Relaxed surfaces of HgPt5Ba12O18 (P-1)

Miller indices refer to the conventional cell with roughly a = 7.7 Å, b = 12.6 Å, c = 7.2 Å, alpha = 73.1°, beta = 74.5°, gamma = 90.0°. A slab's termination, or an adsorbate's site, needn't be the most stable one. Unless it was free, the lattice is the bulk crystal's, which may come from another functional.

A (001) slab (24 Ba, 2 Hg, 36 O and 10 Pt atoms), relaxed in r2SCAN:
72
Lattice="7.6997 0 0 0.0052 12.6157 0 0 0 26.6491" pbc="T T F"
O 1.915 6.34 7.934
O 1.922 10.472 7.915
O 5.769 10.537 7.942
O 1.852 2.112 7.958
O 5.729 2.12 7.984
O 5.764 6.279 7.964
Ba 3.691 8.407 8.021
Ba 7.56 8.407 7.979
Ba 0.069 12.512 8.034
Ba 3.922 12.542 8.047
Ba 0.039 4.311 8.078
Ba 3.9 4.286 8.068
O 1.591 8.413 9.844
O 5.588 8.416 9.829
O 5.915 12.614 9.893
Hg 1.851 2.103 10.013
Pt 5.767 2.097 10.023
O 5.87 4.211 9.971
O 2.063 4.453 9.995
Pt 5.758 6.333 10.018
Pt 1.941 6.414 9.996
Pt 1.943 10.413 9.975
Pt 5.768 10.503 9.997
O 2.075 12.372 9.954
Ba 3.892 4.282 11.938
Ba 3.785 8.433 11.913
Ba 7.643 8.427 11.908
Ba 0.045 12.508 11.924
Ba 3.9 12.526 11.931
Ba 0.025 4.298 11.971
O 1.9 2.093 12.087
O 5.779 2.076 12.103
O 5.756 6.35 12.101
O 1.932 6.397 12.092
O 1.929 10.446 12.075
O 5.776 10.501 12.077
O 7.695 4.238 14.546
O 0.023 12.58 14.548
O 3.874 4.221 14.562
O 0.003 8.428 14.572
O 3.85 8.483 14.574
O 3.847 12.532 14.557
Ba 1.882 2.032 14.711
Ba 5.749 2.016 14.679
Ba 1.879 6.403 14.718
Ba 5.734 6.421 14.725
Ba 1.994 10.496 14.736
Ba 5.835 10.503 14.741
Pt 0.007 4.217 16.626
Hg 3.923 4.211 16.636
Pt 0.021 12.597 16.631
O 3.71 1.861 16.654
O 7.604 2.103 16.678
O 3.704 6.557 16.695
Pt 0.011 8.427 16.652
Pt 3.836 8.517 16.674
Pt 3.838 12.516 16.653
O 7.564 6.316 16.756
O 0.191 10.513 16.82
O 4.188 10.516 16.805
Ba 1.874 2.028 18.582
Ba 5.735 2.003 18.571
Ba 1.857 6.388 18.602
Ba 5.711 6.418 18.615
Ba 2.088 10.522 18.628
O 0.01 0.035 18.685
O 0.045 4.194 18.666
O 3.922 4.202 18.692
O 0.01 8.392 18.707
O 3.857 8.457 18.734
Ba 5.919 10.522 18.67
O 3.864 12.589 18.715

A (231) slab (48 Ba, 4 Hg, 72 O and 20 Pt atoms), relaxed in r2SCAN with the first 66 atoms held:
144
Lattice="14.468 0 0 0.4913 15.715 0 0 0 27.164" pbc="T T F"
Ba 5 0.34 12.098
Ba 12.246 0.339 12.1
Ba 1.351 1.887 12.102
Ba 8.556 1.864 12.11
O 3.738 2.93 12.128
O 10.947 2.936 12.147
O 12.491 9.811 12.15
Ba 11.241 12.387 12.145
O 6.468 13.421 12.138
Pt 8.391 14.212 12.111
O 10.3 15.04 12.118
O 3.038 15.053 12.149
Pt 5.614 3.773 12.162
Hg 12.848 3.773 12.162
O 0.282 4.609 12.177
O 7.491 4.615 12.196
Ba 2.672 5.681 12.213
Ba 9.878 5.658 12.222
Ba 6.229 7.205 12.226
Ba 13.451 7.206 12.224
O 1.42 8.22 12.206
O 8.682 8.207 12.175
Pt 3.329 9.048 12.213
Pt 10.589 9.008 12.163
O 5.251 9.839 12.186
Ba 0.479 10.873 12.179
Ba 7.7 10.889 12.163
Ba 4.019 12.371 12.161
O 13.697 13.449 12.174
Pt 1.13 14.252 12.161
O 7.835 15.548 13.431
O 0.134 0.013 13.58
O 4.885 5.144 13.584
O 2.755 10.436 13.582
O 9.989 10.436 13.582
O 12.143 5.324 13.733
Ba 6.528 13.666 14.94
Ba 13.749 13.667 14.938
Ba 10.1 15.213 14.942
O 4.737 0.548 14.987
O 11.996 0.542 14.968
Hg 6.639 1.384 15.002
Pt 13.873 1.384 15.002
O 1.281 2.226 15.036
O 8.54 2.22 15.017
O 2.472 5.819 15.015
O 9.679 5.832 15.046
Pt 4.38 6.62 15.003
O 6.281 7.423 14.99
O 13.51 7.451 15.026
Ba 1.491 8.5 15.003
Ba 8.737 8.485 15.019
Ba 5.032 9.999 14.985
Ba 12.278 9.983 15.001
O 14.727 11.033 14.978
O 7.488 11.061 15.014
Pt 2.181 11.823 14.951
Pt 9.389 11.864 15.001
O 4.09 12.651 14.958
O 11.297 12.664 14.989
Ba 2.838 15.191 14.951
Ba 3.668 3.27 15.062
Ba 10.931 3.293 15.054
Ba 7.241 4.817 15.064
Ba 14.487 4.816 15.066
Pt 11.587 6.66 15.053
O 10.197 9.91 8.302
O 7.932 15.213 8.3
O 12.485 4.618 8.438
Pt 14.124 0.81 9.219
Ba 11.165 2.71 9.223
Ba 0.296 4.329 9.244
Hg 4.646 6.02 9.203
Pt 2.425 11.182 9.18
Ba 10.216 14.795 9.241
O 12.789 15.685 9.219
O 1.585 1.582 9.307
Ba 3.871 2.603 9.309
O 2.817 5.206 9.261
O 6.483 6.812 9.294
Ba 8.892 8.074 9.318
Ba 12.448 9.536 9.297
Ba 6.68 13.289 9.271
Pt 6.822 0.93 9.442
Ba 7.692 4.304 9.39
O 0.555 10.489 9.357
O 4.22 12.059 9.361
Ba 13.855 13.142 9.436
Ba 3.033 14.698 9.424
O 4.891 0.107 9.49
O 8.704 1.756 9.472
Ba 1.565 8.084 9.479
Ba 5.254 9.663 9.455
O 7.689 10.568 9.501
Pt 9.597 11.347 9.451
O 11.494 12.163 9.489
O 9.975 5.246 9.588
Pt 11.871 6.05 9.616
O 13.761 6.901 9.6
O 13.639 2.127 10.542
O 6.165 2.588 10.613
O 8.938 12.915 10.609
O 11.104 7.728 10.679
O 3.892 7.716 10.829
O 1.655 12.932 10.822
O 13.271 2.678 16.34
O 3.829 7.964 16.293
O 1.617 13.171 16.327
O 8.871 13.14 16.483
O 11.066 7.926 16.592
O 5.9 2.95 16.7
O 6.245 13.964 17.568
Pt 8.119 14.815 17.562
O 10.014 15.636 17.572
Ba 11.793 0.96 17.716
O 8.539 8.716 17.68
Pt 10.41 9.53 17.722
O 12.322 10.316 17.651
Ba 14.717 11.281 17.713
Ba 3.949 12.843 17.687
Ba 1.071 2.649 17.783
O 3.402 3.63 17.754
O 10.719 3.629 17.825
O 7.198 5.176 17.762
O 14.377 5.196 17.819
O 1.224 8.88 17.781
O 4.894 10.446 17.794
Ba 11.083 12.841 17.847
O 13.466 14.153 17.836
O 2.167 0.051 17.863
Ba 4.718 0.902 17.908
Ba 8.232 2.483 17.941
Pt 5.286 4.449 17.852
Ba 9.631 6.12 17.867
Ba 2.501 6.279 17.883
Ba 6.017 7.714 17.854
Ba 13.32 7.654 17.858
Pt 3.032 9.754 17.915
Ba 7.536 11.301 17.856
Hg 0.838 14.941 17.916
Pt 12.51 4.488 17.998
O 6.999 0.508 18.738
O 9.806 10.975 18.852
O 4.688 5.929 18.961

A (2-30) slab (48 Ba, 4 Hg, 72 O and 20 Pt atoms), relaxed in r2SCAN with the first 66 atoms held:
144
Lattice="7.2338 0 0 0.9783 31.4437 0 0 0 27.1623" pbc="T T F"
Ba 5.632 8.617 12.143
O 0.855 9.646 12.145
Pt 2.777 10.438 12.117
O 4.687 11.266 12.125
Ba 7.121 12.287 12.099
Ba 3.464 13.825 12.114
O 5.848 14.877 12.13
O 5.144 27.009 12.145
Ba 7.601 28.004 12.105
Ba 3.918 29.54 12.103
O 6.31 30.609 12.144
Hg 0 0 12.162
O 1.902 0.834 12.18
Ba 4.294 1.903 12.22
Ba 0.611 3.44 12.218
O 3.068 4.434 12.178
Pt 4.974 5.237 12.163
O 6.877 6.038 12.154
Ba 2.091 7.12 12.159
Pt 0.489 15.722 12.162
O 2.365 16.567 12.193
Ba 4.748 17.619 12.21
Ba 1.091 19.156 12.224
O 3.526 20.178 12.198
Pt 5.435 21.005 12.206
O 7.357 21.797 12.178
Ba 2.581 22.826 12.18
Ba 6.122 24.324 12.164
O 1.335 25.406 12.17
Pt 3.238 26.207 12.16
O 2.223 11.77 13.442
O 4.374 6.666 13.581
O 6.992 17.097 13.578
O 4.863 22.388 13.581
O 2.734 27.678 13.584
O 6.524 1.561 13.721
Ba 0.902 9.892 14.944
Ba 4.453 11.428 14.942
Ba 1.4 25.619 14.938
O 4.061 2.066 15.037
Pt 5.97 2.894 15.045
O 0.658 3.685 15.017
Ba 3.116 4.714 15.019
Ba 6.657 6.212 15.003
O 1.87 7.294 15.009
Pt 3.773 8.095 14.999
O 5.68 8.898 14.984
O 6.845 12.498 14.983
Hg 1.513 13.332 15.001
O 3.416 14.166 15.019
O 4.581 17.766 15.017
Pt 6.488 18.569 15.002
O 1.157 19.37 14.993
Ba 3.604 20.452 14.998
Ba 7.145 21.949 14.982
O 2.369 22.978 14.984
Pt 4.291 23.77 14.956
O 6.2 24.598 14.964
Ba 4.977 27.157 14.953
O 7.361 28.209 14.969
Pt 2.003 29.054 15.001
O 3.878 29.899 15.032
Ba 6.262 30.951 15.049
Ba 1.626 1.045 15.063
Ba 5.807 15.235 15.059
Ba 2.125 16.772 15.057
O 2.927 26.978 8.144
O 4.608 6.114 8.34
O 5.022 21.865 8.365
Pt 1.881 12.606 9.231
Ba 1.538 25.196 9.242
Ba 5.16 26.665 9.219
Ba 6.584 30.269 9.247
Ba 2.043 0.438 9.3
Ba 1.009 9.431 9.323
Ba 4.66 10.944 9.293
Hg 6.768 17.841 9.31
Pt 2.33 28.432 9.272
Pt 6.388 1.967 9.402
Ba 3.309 4.26 9.39
Ba 6.849 5.741 9.367
Pt 3.984 7.566 9.443
O 7.187 11.909 9.357
O 3.74 13.488 9.388
Ba 6.136 14.433 9.37
Ba 2.55 16.07 9.425
O 4.939 16.996 9.363
O 1.397 18.578 9.36
Ba 3.692 20.093 9.415
Ba 7.272 21.635 9.407
O 7.667 27.702 9.393
O 4.194 29.276 9.384
O 4.53 1.279 9.463
O 0.917 2.848 9.458
O 2.106 6.772 9.508
O 5.866 8.403 9.485
Pt 4.424 23.312 9.514
O 6.303 24.121 9.521
O 2.536 22.515 9.551
O 1.712 29.908 10.454
O 3.302 9.156 10.586
O 3.751 24.944 10.681
O 5.521 3.92 10.837
O 1.099 14.429 10.826
O 5.988 19.649 10.832
O 3.229 9.407 16.334
O 3.738 25.12 16.33
O 5.444 4.214 16.539
O 0.784 14.987 16.619
O 5.991 19.758 16.556
O 1.423 30.204 16.553
O 7.187 22.184 17.638
Pt 7.01 0.432 17.717
O 1.679 1.222 17.684
O 2.924 4.933 17.686
Pt 4.782 5.765 17.721
O 6.653 6.559 17.656
O 0.577 10.483 17.663
Pt 2.362 11.39 17.688
O 4.269 12.07 17.66
O 3.37 20.559 17.651
Pt 5.281 21.396 17.679
O 6.086 31.042 17.684
Ba 1.908 7.549 17.792
Ba 5.455 9.064 17.761
Ba 4.532 18.044 17.83
Ba 1.017 19.605 17.804
Ba 2.44 23.157 17.753
Ba 6.02 24.621 17.758
O 1.126 26.054 17.843
Ba 7.189 28.542 17.802
Ba 3.714 30.243 17.838
Ba 4.137 2.361 17.893
Ba 0.489 3.822 17.878
Ba 6.719 12.826 17.852
Ba 3.192 14.432 17.926
O 5.563 15.513 17.916
O 2.132 17.096 17.872
Hg 2.976 26.824 17.912
O 4.805 27.652 17.858
Pt 7.464 16.279 17.963
O 6.403 1.882 18.832
O 4.163 7.206 18.829
O 4.659 22.872 18.807

A (1-10) slab (24 Ba, 2 Hg, 36 O and 10 Pt atoms), relaxed in r2SCAN with the first 25 atoms held:
72
Lattice="7.2338 0 0 1.5134 13.6308 0 0 0 28.5762" pbc="T T F"
Ba 1.936 8.512 12.168
O 6.735 7.519 12.406
Pt 4.826 6.708 12.571
O 1.806 13.525 12.613
O 2.904 5.939 12.763
Ba 7.68 4.932 12.975
Ba 4.139 3.471 13.303
O 1.692 2.411 13.523
O 4.272 8.286 13.589
Pt 7.023 1.63 13.699
O 5.116 0.848 13.881
Ba 4.173 13.514 14.127
Ba 7.856 12.012 14.449
O 5.464 10.958 14.632
O 6.422 3.323 14.788
Hg 3.562 10.138 14.788
O 1.66 9.318 14.945
Ba 6.502 8.264 15.128
Ba 2.951 6.762 15.45
O 7.728 5.798 15.696
Pt 5.821 5.016 15.877
O 2.852 11.99 15.988
O 3.919 4.234 16.054
Ba 1.471 3.175 16.273
Ba 5.164 1.714 16.601
Ba 4.425 1.734 8.04
O 2.138 0.463 8.162
Hg 1.727 13.505 8.161
O 7.048 12.827 8.274
O 4.382 6.895 8.624
Ba 4.676 11.726 8.703
Ba 8.095 10.168 9
O 5.731 9.348 9.33
O 6.501 1.717 9.424
Pt 3.795 8.564 9.438
O 1.868 7.833 9.626
Ba 6.622 6.687 9.716
Ba 3.02 5.33 10.053
O 3.136 10.446 10.251
O 4.024 2.599 10.376
Pt 5.964 3.402 10.377
O 0.612 4.195 10.379
Ba 1.574 1.701 10.777
Ba 5.327 0.11 11.237
O 4.456 12.694 11.34
O 5.294 5.021 11.444
Pt 2.55 11.926 11.484
O 7.882 11.091 11.558
Ba 5.471 10.014 11.911
O 2.685 0.73 16.875
O 5.375 6.585 17.015
Pt 2.27 13.587 17.032
O 7.602 12.807 17.192
Ba 5.156 11.791 17.37
Pt 4.647 8.323 17.934
Ba 1.723 10.183 17.88
O 2.775 7.531 17.981
O 6.544 9.134 18.027
O 0.213 1.513 18.251
Ba 7.616 6.492 18.424
O 1.471 3.988 18.839
Ba 3.959 5.051 18.772
O 4.095 9.917 18.893
Pt 6.801 3.295 19.058
O 4.902 2.495 19.164
Ba 2.502 1.494 19.53
Ba 6.038 0.077 19.892
O 6.222 4.941 19.87
O 5.036 12.633 20.038
O 8.467 11.358 20.291
Pt 3.091 12.071 20.276
Ba 5.961 10.234 20.489
